Relaxed structures from a DFT study of the gas-phase oxidative addition Rh(MeCp) + Si2H6 → Rh(MeCp)(SiH3)2

They can include metastable forms and fragments. Learned potentials proposed many of the starting structures.

A free molecule (6 C, 13 H, 1 Rh and 2 Si atoms, singlet), relaxed in ωB97X-D3(BJ):
22
pbc="F F F"
Rh 0.919 0.017 0.529
C -1.993 0.018 -0.777
H -1.581 -0.173 -1.777
H -2.288 -0.944 -0.332
H -2.898 0.638 -0.885
C -0.991 0.72 0.089
C -0.968 0.706 1.544
H -1.573 0.061 2.179
C 0.032 1.596 1.954
H 0.356 1.763 2.982
C 0.567 2.282 0.791
H 1.34 3.05 0.806
C -0.087 1.786 -0.344
H 0.067 2.097 -1.377
Si 0.466 -2.25 0.548
H 1.614 -2.965 1.192
H -0.744 -2.542 1.381
H 0.21 -2.95 -0.746
Si 1.726 -0.647 -1.541
H 2.531 -1.903 -1.59
H 0.655 -0.788 -2.571
H 2.639 0.428 -2.052

An intermediate (6 C, 13 H, 1 Rh and 2 Si atoms, triplet), relaxed in ωB97X-D3(BJ):
22
pbc="F F F"
Rh 0.646 -0.216 0.756
C -2.493 -0.052 -0.597
H -2.86 -0.843 0.074
H -2.144 -0.527 -1.527
H -3.349 0.595 -0.854
C -1.398 0.743 0.05
C -0.314 1.395 -0.622
H -0.16 1.411 -1.702
C 0.457 2.107 0.347
H 1.34 2.712 0.143
C -0.088 1.827 1.625
H 0.274 2.217 2.577
C -1.236 0.986 1.442
H -1.902 0.63 2.228
Si 2.615 -0.992 -0.551
H 2.458 -0.015 0.694
H 2.915 -0.152 -1.734
H 3.825 -1.751 -0.145
Si 0.724 -2.295 -0.634
H -0.191 -1.852 0.578
H -0.099 -2.214 -1.864
H 0.976 -3.715 -0.284
